Relaxed surfaces of MgHg3Se4 (P-43m)

Miller indices refer to the conventional cell with roughly a = 6.1 Å. A slab's termination, or an adsorbate's site, needn't be the most stable one. Unless it was free, the lattice is the bulk crystal's, which may come from another functional.

A (100) slab (9 Hg, 3 Mg and 12 Se atoms), relaxed in r2SCAN:
24
Lattice="6.1219 0 0 0 6.1219 0 0 0 32.6858" pbc="T T F"
Hg 3.061 0 8.491
Se 4.845 1.673 8.66
Se 1.277 4.449 8.66
Mg 0 0 10.231
Hg 3.061 3.061 10.181
Se 1.542 1.454 11.719
Se 4.579 4.668 11.719
Hg 0 3.061 13.16
Hg 3.061 0 13.409
Se 4.671 1.531 14.851
Se 1.451 4.591 14.851
Mg 0 0 16.343
Hg 3.061 3.061 16.343
Se 1.531 1.451 17.835
Se 4.591 4.671 17.835
Hg 0 3.061 19.277
Hg 3.061 0 19.526
Se 4.668 1.542 20.967
Se 1.454 4.579 20.967
Mg 0 0 22.455
Hg 3.061 3.061 22.505
Se 1.673 1.277 24.026
Se 4.449 4.845 24.026
Hg 0 3.061 24.195

A (100) slab (9 Hg, 3 Mg and 12 Se atoms), relaxed in r2SCAN with the first 12 atoms held:
24
Lattice="6.1219 0 0 0 6.1219 0 0 0 31.1158" pbc="T T F"
Se 1.491 1.491 11.712
Se 4.631 4.631 11.712
Hg 3.061 0 13.282
Hg 0 3.061 13.282
Se 4.631 1.491 14.852
Se 1.491 4.631 14.852
Mg 0 0 16.343
Hg 3.061 3.061 16.343
Se 1.491 1.491 17.834
Se 4.631 4.631 17.834
Hg 3.061 0 19.404
Hg 0 3.061 19.404
Hg 3.061 0 7.083
Hg 0 3.061 7.083
Se 4.631 1.491 8.698
Se 1.491 4.631 8.698
Mg 0 0 10.225
Hg 3.061 3.061 10.253
Se 4.558 1.564 20.91
Se 1.564 4.558 20.91
Mg 0 0 22.261
Hg 3.061 3.061 22.86
Se 1.428 1.428 23.841
Se 4.694 4.694 23.841

A (310) slab (18 Hg, 6 Mg and 24 Se atoms), relaxed in r2SCAN with the first 24 atoms held:
48
Lattice="6.1219 0 0 0 19.3592 0 0 0 28.8394" pbc="T T F"
Hg 3.061 2.904 12
Se 4.631 7.794 12.025
Hg 3.061 12.584 12
Se 4.631 17.373 11.975
Se 1.491 14.544 12.918
Hg 0 0 12.968
Se 1.491 4.815 13.018
Mg 0 9.68 12.968
Hg 3.061 6.776 13.936
Se 4.631 11.566 13.911
Hg 3.061 16.455 13.936
Se 4.631 1.986 13.961
Mg 0 3.872 14.904
Se 1.491 8.737 14.854
Hg 0 13.551 14.904
Se 1.491 18.366 14.954
Se 4.631 5.758 15.847
Hg 3.061 0.968 15.872
Hg 3.061 10.648 15.872
Se 4.631 15.537 15.897
Se 1.491 2.929 16.79
Hg 0 7.744 16.84
Mg 0 17.423 16.84
Se 1.491 12.559 16.89
Se 4.346 0.172 8.07
Hg 6.024 17.783 8.426
Se 1.58 16.118 9.08
Mg 5.553 1.744 9.693
Se 4.354 3.911 9.874
Se 4.42 13.756 9.946
Hg 2.947 18.186 10.061
Hg 6.116 12.026 10.352
Se 1.482 0.935 10.946
Mg 6.076 15.435 11.041
Se 1.685 10.418 11.088
Hg 5.62 5.515 11.439
Hg 2.587 5.152 17.365
Se 4.857 0.15 17.769
Hg 2.997 14.593 17.807
Se 4.63 9.793 17.872
Hg 3.067 18.003 18.483
Mg 6.05 11.774 18.798
Se 1.271 16.369 18.871
Se 1.288 6.697 18.969
Hg 2.553 8.89 19.153
Se 4.785 13.823 19.761
Hg 3.014 12.271 20.421
Se 1.236 10.615 20.749

A (210) slab (12 Hg, 4 Mg and 16 Se atoms), relaxed in r2SCAN with the first 14 atoms held:
32
Lattice="6.1219 0 0 0 13.6891 0 0 0 26.6402" pbc="T T F"
Hg 3.061 4.107 11.267
Mg 0 10.951 11.267
Se 4.631 12.952 11.934
Se 1.491 6.142 12.004
Hg 0 1.369 12.636
Hg 3.061 8.213 12.636
Se 4.631 3.475 13.338
Se 1.491 10.284 13.267
Mg 0 5.476 14.005
Hg 3.061 12.32 14.005
Se 1.491 0.667 14.742
Se 4.631 7.476 14.671
Hg 3.061 2.738 15.373
Hg 0 9.582 15.373
Se 4.361 0.959 7.788
Hg 6.043 12.955 8.361
Se 4.396 4.922 9.096
Mg 5.573 2.738 9.175
Se 1.587 11.364 9.204
Hg 2.982 13.514 9.898
Hg 5.589 6.829 10.419
Se 1.486 2.033 10.518
Se 4.451 9.122 10.528
Se 1.311 4.637 16.074
Se 4.621 11.722 16.096
Hg 2.553 6.869 16.178
Mg 6.07 0.108 16.748
Se 4.803 2.255 17.431
Hg 2.552 10.928 17.48
Se 1.31 8.722 17.557
Hg 3.04 0.783 18.274
Se 1.259 12.87 18.814
